Relaxed structures from a DFT study of an O vacancy near the interface of monoclinic ZrO2(001) on amorphous SiO2

They can include metastable forms and reference structures, such as a clean host or a free molecule. Learned potentials proposed many of the starting structures, and made any amorphous part.

A periodic cell (O355Si78Zr100), relaxed in HSE06:
533
Lattice="11.6852 11.6515 0 -11.4247 11.6515 0 0 0 26.6745" pbc="T T T"
O -0.938 1.841 0.149
O 0.559 4.119 0.093
O 2.896 8.709 0.128
O -3.534 8.884 0.12
O 8.032 8.904 0.13
O -8.055 11.42 0.106
O 3.494 11.418 0.106
O 0.688 15.768 0.094
O 3.034 20.359 0.12
O 1.188 6.808 0.238
O -0.813 13.492 0.152
O 1.328 18.46 0.232
O -5.186 15.833 0.355
O 6.371 15.828 0.353
O 0.598 9.384 0.53
O 2.943 13.949 0.532
O -8.61 13.951 0.542
O 0.738 21.035 0.529
O -1.814 5.347 0.562
O -3.904 11.927 0.647
O 7.657 11.925 0.65
O -1.673 16.998 0.572
Zr -5.787 11.482 0.666
Zr 5.769 11.491 0.674
O -6.086 7.087 0.819
O 5.47 7.091 0.825
Zr 3.549 6.827 1.02
Zr -1.466 9.074 1.004
Zr 3.679 18.473 1.006
Zr -1.328 20.731 1.007
Zr 0.817 2.251 1.276
Zr -3.715 4.516 1.284
Zr 0.945 13.903 1.275
Zr -3.585 16.17 1.282
Zr -2.225 12.445 1.44
Zr 9.335 12.446 1.438
Zr -6.637 14.865 1.426
Zr 4.915 14.863 1.412
Zr 0.145 5.636 1.621
Zr -9.112 10.183 1.583
Zr 2.44 10.186 1.583
Zr 0.281 17.29 1.623
Zr -4.686 8.051 1.697
Zr 6.875 8.054 1.697
O 3.681 4.927 1.807
O -10.2 11.975 1.822
O 1.351 11.976 1.82
O 3.811 16.576 1.802
O -5.634 9.817 1.911
O 5.923 9.818 1.912
O -3.032 14.361 1.853
O 8.527 14.361 1.853
O -0.815 7.418 2.051
O -0.675 19.073 2.054
O -1.354 10.789 2.436
O 10.204 10.79 2.434
O -5.916 13.125 2.394
O 5.639 13.124 2.381
O -3.754 6.219 2.493
O -3.621 17.872 2.491
O 0.918 3.819 2.585
O -8.241 8.449 2.608
O 3.314 8.451 2.61
O 1.05 15.47 2.585
O -2.854 8.732 2.748
O -0.625 1.758 2.788
O 1.745 6.324 2.836
O 8.707 8.732 2.753
O -7.657 11.049 2.825
O 3.899 11.051 2.82
O -0.496 13.41 2.787
O 1.878 17.973 2.839
O -5.053 15.695 2.873
O 6.501 15.693 2.873
O -1.136 5.168 3.267
O 1.26 9.824 3.298
O -3.227 12.218 3.317
O 8.331 12.218 3.315
O -7.865 14.524 3.264
O 3.691 14.523 3.257
O -0.999 16.822 3.269
O 1.391 21.474 3.298
O -5.617 7.651 3.529
O 5.941 7.654 3.528
Zr 2.66 4.655 3.744
Zr -11.194 11.659 3.704
Zr 0.358 11.66 3.702
Zr -4.211 13.97 3.739
Zr 7.345 13.969 3.738
Zr 2.793 16.305 3.744
Zr -1.973 7.036 3.752
Zr -6.667 9.435 3.787
Zr 4.89 9.436 3.784
Zr -1.837 18.689 3.755
Zr -2.81 10.396 4.124
Zr 8.747 10.398 4.125
Zr -7.416 12.72 4.056
Zr 4.136 12.721 4.052
Zr -0.604 3.391 4.197
Zr -5.18 5.746 4.206
Zr 1.793 8.012 4.162
Zr -0.471 15.044 4.197
Zr -5.047 17.399 4.204
Zr 1.926 19.663 4.164
O 4.374 5.426 4.522
O -4.83 10.112 4.502
O 6.727 10.113 4.5
O -9.464 12.441 4.458
O 2.09 12.444 4.455
O 4.504 17.074 4.526
O -2.616 3.059 4.556
O -0.224 7.612 4.61
O -2.483 14.712 4.554
O -0.09 19.261 4.617
O 1.308 3.676 5.145
O -0.933 10.659 5.077
O 10.624 10.659 5.079
O -5.526 12.993 5.068
O 6.026 12.993 5.061
O 1.441 15.328 5.145
O -3.28 5.99 5.154
O -7.888 8.332 5.197
O 3.666 8.332 5.194
O -3.148 17.643 5.151
O -0.294 1.481 5.39
O -2.505 8.45 5.416
O -7.116 10.808 5.393
O 4.438 10.809 5.385
O -0.164 13.133 5.388
O -4.746 15.459 5.436
O 6.809 15.459 5.44
O -2.369 20.102 5.421
O 2.105 6.122 5.451
O 2.237 17.775 5.458
O 1.374 9.059 5.948
O -7.803 13.73 5.939
O 3.751 13.732 5.936
O -0.976 4.432 5.998
O -3.205 11.413 5.956
O 8.351 11.415 5.955
O -0.842 16.086 5.999
O 1.508 20.713 5.952
O -5.549 6.66 6.09
O 6.008 6.661 6.088
Zr 1.612 1.75 6.339
Zr -5.21 11.051 6.342
Zr 6.344 11.054 6.336
Zr 1.741 13.405 6.338
Zr -3.002 4.089 6.401
Zr 3.968 6.409 6.422
Zr -0.606 8.685 6.393
Zr -2.87 15.742 6.397
Zr 4.097 18.061 6.43
Zr -0.471 20.336 6.399
Zr -1.445 12.078 6.744
Zr 10.111 12.075 6.746
Zr 0.78 5.106 6.825
Zr -3.793 7.411 6.827
Zr -8.419 9.739 6.785
Zr 3.134 9.74 6.778
Zr -6.068 14.429 6.75
Zr 5.482 14.432 6.75
Zr 0.911 16.761 6.83
Zr -3.66 19.063 6.826
O 6.792 9.206 7.147
O -9.384 11.544 7.092
O 2.167 11.544 7.083
O 4.417 4.581 7.193
O -4.766 9.203 7.151
O -2.365 13.918 7.191
O 9.189 13.916 7.191
O 4.546 16.233 7.198
O -0.138 6.912 7.283
O 0.001 18.569 7.295
O -0.602 10.376 7.676
O -5.182 12.724 7.695
O 6.369 12.726 7.69
O -0.469 22.026 7.682
O 1.653 3.395 7.759
O -2.927 5.716 7.811
O -7.53 8.037 7.807
O 4.024 8.037 7.801
O 1.783 15.049 7.761
O -2.796 17.37 7.805
O 0.116 1.294 8.006
O -6.713 10.604 7.98
O 4.839 10.605 7.967
O 0.247 12.949 8.005
O -4.329 15.306 8.042
O 7.224 15.304 8.05
O 2.48 5.961 8.08
O -2.11 8.256 8.085
O 2.613 17.614 8.094
O -1.977 19.906 8.096
O 2.015 9.383 8.537
O 2.147 21.034 8.548
O -2.546 11.742 8.554
O 9.007 11.738 8.556
O -7.122 14.112 8.578
O 4.429 14.113 8.578
O -0.325 4.746 8.666
O -4.844 7.095 8.731
O 6.71 7.097 8.725
O -0.191 16.402 8.669
Zr -10.451 11.212 8.937
Zr 1.101 11.212 8.928
Zr 3.35 4.25 9.024
Zr -5.836 8.886 8.994
Zr 5.719 8.887 8.981
Zr 8.11 13.547 8.956
Zr -3.443 13.55 8.958
Zr 3.478 15.903 9.034
Zr -1.244 6.569 9.126
Zr -1.108 18.225 9.14
Zr -6.691 12.268 9.324
Zr 4.861 12.266 9.314
Zr 0.15 2.926 9.423
Zr -2.108 9.93 9.388
Zr 9.452 9.929 9.396
Zr 0.284 14.583 9.426
Zr -4.401 5.259 9.481
Zr 2.503 7.625 9.483
Zr -4.263 16.911 9.468
Zr 2.636 19.282 9.499
O -8.697 11.914 9.714
O 2.855 11.915 9.704
O -4.098 9.611 9.782
O 7.46 9.603 9.781
O -1.845 2.441 9.945
O -1.71 14.1 9.947
O -6.277 16.592 9.918
O 5.27 16.587 9.926
O 0.529 7.167 9.962
O 0.665 18.817 9.985
O -0.233 10.234 10.234
O -0.097 21.876 10.245
O -4.8 12.518 10.299
O 6.752 12.515 10.289
O 2.017 3.216 10.355
O -2.544 5.417 10.447
O -7.117 7.812 10.431
O 4.433 7.819 10.425
O 2.147 14.871 10.362
O -2.41 17.057 10.423
O 5.188 10.312 10.542
O 0.474 0.995 10.612
O -6.362 10.311 10.564
O 0.605 12.651 10.611
O -4.025 14.976 10.579
O 7.53 14.971 10.593
O 2.865 5.641 10.674
O 2.988 17.296 10.699
O -1.781 7.967 10.792
O -1.647 19.608 10.821
O 2.105 8.922 11.134
O -7.077 13.306 11.107
O 4.475 13.292 11.105
O 9.037 11.048 11.186
O -2.526 11.062 11.179
O 2.25 20.573 11.156
O -0.231 3.903 11.306
O -0.097 15.575 11.311
O -4.809 6.194 11.595
Zr 7.112 10.554 11.644
Zr -9.088 12.883 11.589
Zr 2.463 12.873 11.582
Zr -2.148 15.331 11.646
O -4.672 17.862 11.606
Zr -2.278 3.655 11.655
Zr 4.751 5.978 11.677
Zr -4.434 10.557 11.659
Zr 4.873 17.629 11.689
Zr 0.101 8.329 11.756
Zr -5.258 13.891 11.833
Zr 6.296 13.878 11.833
Zr 0.23 19.975 11.78
Zr 3.861 9.541 11.911
Zr -7.686 9.555 11.936
Zr -0.734 11.646 11.886
Zr 10.831 11.635 11.898
Zr 1.561 4.637 12.07
Zr 1.687 16.292 12.096
O -3.962 8.849 12.436
O -8.498 11.247 12.371
O 3.023 11.228 12.359
Zr -3.088 7.114 12.468
O 7.59 8.87 12.456
O -6.386 15.556 12.547
Zr -2.982 18.784 12.534
O 1.463 6.936 12.592
O 5.157 15.525 12.554
O 1.589 18.605 12.648
O -0.492 9.926 12.731
O -0.326 21.58 12.757
O 2.574 2.938 12.915
O 7.352 12.334 12.918
O -4.183 12.366 12.94
O -1.74 13.318 12.893
O 9.806 13.275 12.912
O 2.688 14.575 12.921
O -7.538 7.789 13.041
O 3.996 7.794 13.04
O -2.136 4.983 13.148
O -6.046 10.645 13.125
O 5.46 10.596 13.093
O 7.795 14.726 13.114
O -3.756 14.768 13.086
O -0.992 7.121 13.241
O -10.715 12.303 13.21
O 0.799 12.281 13.227
O -2.023 16.669 13.155
O 3.298 5.462 13.312
O 3.429 17.117 13.336
O -0.888 18.799 13.301
Si 2.713 6.95 13.613
O 4.896 13.241 13.643
Si -7.393 14.813 13.606
Si 4.154 14.763 13.6
Si 2.863 18.614 13.64
O 0.467 4.836 13.676
O -6.628 13.299 13.651
Si 8.396 13.341 13.718
Si -3.142 13.399 13.71
O 0.576 16.497 13.696
Si -0.889 5.629 13.98
Si -0.777 17.292 14.008
Si 5.125 11.682 14.238
O 1.549 9.88 14.309
Si -6.352 11.752 14.265
O 1.763 21.574 14.323
O -3.381 7.024 14.458
Si 0.79 11.345 14.531
Si -10.682 11.39 14.531
O -3.365 18.724 14.52
O 2.268 7.46 15.087
O -0.714 11.083 15.124
O 3.873 11.135 15.057
O 10.936 11.125 15.14
O -7.596 11.181 15.077
O 4.116 15.205 15.107
O -7.452 15.271 15.113
O 2.477 19.159 15.12
O 8.283 13.261 15.342
O -3.233 13.402 15.336
O 6.225 11.815 15.392
O -5.284 11.967 15.442
O -1.052 5.404 15.577
Si 1.592 8.851 15.575
O 9.196 9.172 15.579
O -0.96 17.07 15.605
Si 1.83 20.566 15.606
O -2.514 9.191 15.686
O 1.601 11.997 15.794
O -9.866 12.07 15.773
Si -3.206 7.724 15.887
Si -3.076 19.472 15.911
O 0.06 8.73 16.056
Si -1.12 9.858 16.115
O 0.311 20.44 16.116
Si -0.896 21.534 16.104
Si 2.891 11.165 16.321
Si -8.577 11.254 16.335
Si 6.978 12.903 16.296
Si -4.54 13.099 16.304
O -4.652 7.877 16.566
O 6.1 14.259 16.576
O -5.426 14.454 16.555
Si 4.744 15.177 16.581
Si -6.808 15.336 16.582
O 7.011 8.296 16.674
O 2.485 9.629 16.692
O -8.972 9.716 16.715
O 4.781 5.264 16.9
O 4.927 16.737 16.948
Si -1.14 5.882 17.115
O -2.344 6.955 17.052
Si -1.079 17.546 17.143
O -2.293 18.611 17.07
O 3.596 14.549 17.518
O 0.271 6.543 17.558
O -1.213 10.43 17.606
O 10.316 10.438 17.587
O 3.557 11.898 17.581
O -7.937 12.042 17.575
O -7.919 14.696 17.564
O 0.313 18.232 17.604
O -6.895 7.696 17.706
O 7.252 12.134 17.691
O -4.225 12.428 17.74
O 4.794 7.892 17.795
Si -5.407 8.348 17.893
Si 4.327 6.342 18.044
O -5.2 9.945 17.976
Si 4.37 17.808 18.037
Si 6.264 8.634 18.06
O 2.782 17.714 18.237
O -1.394 4.73 18.265
O 2.742 6.242 18.297
O -1.317 16.387 18.294
Si 3.206 13.262 18.393
Si -8.335 13.384 18.4
O 1.513 1.656 18.727
Si 1.245 6.462 18.84
Si 7.014 10.894 18.763
Si -4.502 11.179 18.764
O 1.642 13.25 18.755
Si 1.337 18.088 18.84
Si -1.445 10.725 19.164
Si 10.12 10.697 19.155
O -4.872 7.746 19.313
O 5.109 5.817 19.351
O 6.787 7.869 19.42
O 8.512 10.715 19.435
O -3.05 10.82 19.413
O 5.129 17.366 19.389
O -0.662 12.083 19.54
O 10.895 12.071 19.517
Si -0.712 4.426 19.735
O 1.199 7.829 19.678
O 4.157 13.311 19.678
O -7.437 13.422 19.725
O 1.424 19.462 19.668
O 0.682 5.264 19.78
Si -0.612 16.074 19.755
O 0.765 16.928 19.81
Si 0.384 1.469 19.883
O 5.924 11.326 19.899
O -5.58 11.521 19.916
Si 0.515 13.118 19.913
O -0.366 2.882 20.018
O -0.23 14.536 20.018
O -0.58 21.171 20.008
O -0.776 9.546 20.056
Si -5.365 6.466 20.165
Si 6.252 6.557 20.201
O -4.119 5.476 20.379
O -3.952 17.194 20.426
O -9.711 10.206 20.505
O 1.794 10.213 20.519
Si 0.672 9.032 20.581
Si 0.862 20.668 20.557
Si 4.977 12.372 20.696
Si -6.596 12.478 20.721
O -1.696 4.845 20.959
O -1.562 16.482 21.005
O -10.249 12.636 21.235
O 1.304 12.644 21.271
O 5.996 13.341 21.491
Si -3.167 4.991 21.59
O -6.009 6.834 21.613
O 5.55 6.894 21.631
Si -9.339 11.332 21.623
Si 2.203 11.324 21.642
O 3.808 11.633 21.584
O -7.74 11.671 21.578
O -5.599 13.423 21.557
Si -3.022 16.676 21.637
O 0.54 8.579 22.135
O -6.147 15.916 22.086
O 5.405 15.851 22.063
O 0.703 20.229 22.115
O 7.913 15.215 22.153
O -3.643 15.259 22.198
Si 6.408 14.618 22.383
Si -5.153 14.687 22.434
Si 5.11 5.758 22.696
O -3.188 6.151 22.749
Si 5.24 17.347 22.678
O -3.031 17.833 22.796
O -9.801 10.698 23.067
O 1.75 10.688 23.085
O 3.617 5.881 23.241
O 3.748 17.482 23.222
Si 0.775 9.423 23.494
Si 0.916 21.079 23.476
O 6.19 14.079 23.907
O -5.462 5.838 23.955
O -5.347 14.145 23.957
O -5.332 17.533 23.975
O -0.51 21.572 24.032
Si -4.063 6.611 24.053
O -0.643 9.923 24.058
Si -3.926 18.288 24.086
O -4.323 8.185 24.313
O 7.246 8.21 24.331
O -1.207 12.355 24.448
O 10.369 12.355 24.44
O -0.195 2.997 24.52
O 1.745 4.7 24.454
O -0.077 14.646 24.523
O 1.875 16.334 24.459
O -3.155 10.447 24.561
O 8.409 10.468 24.565
Si 3.255 5.196 24.671
O 1.363 8.488 24.675
O -7.864 13.104 24.676
O 3.68 13.084 24.667
Si 3.39 16.821 24.663
O 1.498 20.15 24.668
O -0.723 5.524 24.854
Si -1.643 10.852 24.894
Si 9.929 10.853 24.886
O -0.596 17.174 24.859
Si -6.584 14.099 24.978
Si 4.971 14.068 24.952
O 4.328 15.539 25.014
O -7.239 15.564 25.033
Si 0.363 4.379 25.158
Si 0.489 16.025 25.161
Si -0.342 1.618 25.305
Si -4.168 9.443 25.347
Si -0.223 13.266 25.307
O -3.293 6.05 25.367
Si 7.398 9.47 25.359
O -3.169 17.716 25.404
O 3.468 6.224 25.844
O -5.492 10.252 25.772
O 6.067 10.268 25.776
O -10.266 12.723 25.754
O 1.279 12.719 25.751
O 3.609 17.853 25.832
Si -1.76 6.243 25.859
Si -1.625 17.897 25.871
O -1.322 7.757 26.099
Si 2.915 12.744 26.06
Si -8.631 12.751 26.064
O -1.183 19.411 26.102
Si 1.398 8.29 26.277
Si 1.535 19.944 26.269
O -6.151 13.5 26.438
O 5.409 13.49 26.419
O -1.508 10.839 26.513
O 10.068 10.837 26.505
